Relaxed surfaces of Zn2NBr (Pna21)

Miller indices refer to the conventional cell with roughly a = 6.3 Å, b = 7.7 Å, c = 6.2 Å. A slab's termination, or an adsorbate's site, needn't be the most stable one. Unless it was free, the lattice is the bulk crystal's, which may come from another functional.

A (100) slab with CO added as an adsorbate (8 Br, 1 C, 8 N, 1 O and 16 Zn atoms), relaxed in r2SCAN with the first 21 atoms held:
34
Lattice="6.0872 0 0 0 7.6394 0 0 0 24.8043" pbc="T T F"
Br 1.547 6.695 5.684
N 1.464 2.858 6.08
Zn 3.819 6.432 6.282
Zn 3.022 3.705 6.448
Zn 0.074 4.015 6.375
Br 4.588 0.955 6.848
N 4.509 4.763 6.852
Zn 1.347 1.62 7.436
Zn 4.623 5.026 8.793
N 1.293 0.924 9.202
Br 1.218 4.747 9.272
Zn 5.748 0.07 9.502
Zn 2.693 7.403 9.63
N 4.331 6.576 9.949
Br 4.267 2.855 10.043
Zn 1.436 2.357 10.482
Zn 4.48 6.177 11.822
Br 1.223 6.675 12.261
N 1.288 2.756 12.355
Zn 5.736 3.583 12.674
Zn 2.704 3.889 12.802
N 4.335 4.744 13.09
Br 4.292 0.881 13.203
Zn 1.597 1.268 13.558
Zn 4.242 5.296 14.912
N 1.493 0.907 15.437
Br 1.757 4.584 15.456
Zn 0.815 6.772 15.789
N 5.043 6.453 16.124
Zn 3.098 0.708 16.327
Zn 0.226 1.832 16.476
Br 4.55 3.282 16.75
C 4.706 7.453 16.888
O 5.604 0.374 17.645

A (100) slab with CO added as an adsorbate (8 Br, 1 C, 8 N, 1 O and 16 Zn atoms), relaxed in r2SCAN with the first 21 atoms held:
34
Lattice="6.0872 0 0 0 7.6394 0 0 0 24.8043" pbc="T T F"
Br 1.547 6.695 5.684
N 1.464 2.858 6.08
Zn 3.819 6.432 6.282
Zn 3.022 3.705 6.448
Zn 0.074 4.015 6.375
Br 4.588 0.955 6.848
N 4.509 4.763 6.852
Zn 1.347 1.62 7.436
Zn 4.623 5.026 8.793
N 1.293 0.924 9.202
Br 1.218 4.747 9.272
Zn 5.748 0.07 9.502
Zn 2.693 7.403 9.63
N 4.331 6.576 9.949
Br 4.267 2.855 10.043
Zn 1.436 2.357 10.482
Zn 4.48 6.177 11.822
Br 1.223 6.675 12.261
N 1.288 2.756 12.355
Zn 5.736 3.583 12.674
Zn 2.704 3.889 12.802
Br 4.271 0.93 13.065
N 4.335 4.741 13.101
Zn 1.492 1.238 13.547
Zn 4.487 5.428 14.853
Br 1.317 4.719 15.344
N 1.43 0.933 15.473
Zn 5.914 0.077 15.879
Zn 2.966 7.58 15.87
N 4.482 6.641 16.236
Zn 1.853 2.582 16.349
Br 4.269 2.811 16.746
C 1.16 3.096 18.289
O 0.934 3.529 19.299

A (100) slab with CO added as an adsorbate (8 Br, 1 C, 8 N, 1 O and 16 Zn atoms), relaxed in r2SCAN with the first 21 atoms held:
34
Lattice="6.0872 0 0 0 7.6394 0 0 0 24.8043" pbc="T T F"
Br 1.547 6.695 5.684
N 1.464 2.858 6.08
Zn 3.819 6.432 6.282
Zn 3.022 3.705 6.448
Zn 0.074 4.015 6.375
Br 4.588 0.955 6.848
N 4.509 4.763 6.852
Zn 1.347 1.62 7.436
Zn 4.623 5.026 8.793
N 1.293 0.924 9.202
Br 1.218 4.747 9.272
Zn 5.748 0.07 9.502
Zn 2.693 7.403 9.63
N 4.331 6.576 9.949
Br 4.267 2.855 10.043
Zn 1.436 2.357 10.482
Zn 4.48 6.177 11.822
Br 1.223 6.675 12.261
N 1.288 2.756 12.355
Zn 5.736 3.583 12.674
Zn 2.704 3.889 12.802
Br 4.326 0.893 13.091
N 4.335 4.746 13.106
Zn 1.515 1.2 13.536
Zn 4.298 5.374 14.899
Br 1.527 4.9 15.338
N 1.736 1.112 15.462
Zn 3.582 0.684 15.794
Zn 0.922 2.726 15.983
N 4.509 6.722 16.148
Br 4.662 2.896 16.52
Zn 0.706 0.007 16.579
C 5.355 6.511 17.215
O 5.321 5.618 18.026

A (100) slab (8 Br, 8 N and 16 Zn atoms), relaxed in r2SCAN with the first 21 atoms held:
32
Lattice="6.0872 0 0 0 7.6394 0 0 0 24.8043" pbc="T T F"
Br 1.547 6.695 5.684
N 1.464 2.858 6.08
Zn 3.819 6.432 6.282
Zn 3.022 3.705 6.448
Zn 0.074 4.015 6.375
Br 4.588 0.955 6.848
N 4.509 4.763 6.852
Zn 1.347 1.62 7.436
Zn 4.623 5.026 8.793
N 1.293 0.924 9.202
Br 1.218 4.747 9.272
Zn 5.748 0.07 9.502
Zn 2.693 7.403 9.63
N 4.331 6.576 9.949
Br 4.267 2.855 10.043
Zn 1.436 2.357 10.482
Zn 4.48 6.177 11.822
Br 1.223 6.675 12.261
N 1.288 2.756 12.355
Zn 5.736 3.583 12.674
Zn 2.704 3.889 12.802
Br 4.263 0.926 13.035
N 4.336 4.744 13.103
Zn 1.581 1.207 13.509
Zn 4.396 5.434 14.87
N 1.47 0.943 15.45
Br 1.543 4.787 15.459
Zn 3.12 0.189 15.923
Zn 6.068 7.528 15.853
Zn 0.789 2.618 16.017
N 4.512 6.676 16.224
Br 4.598 2.886 16.6
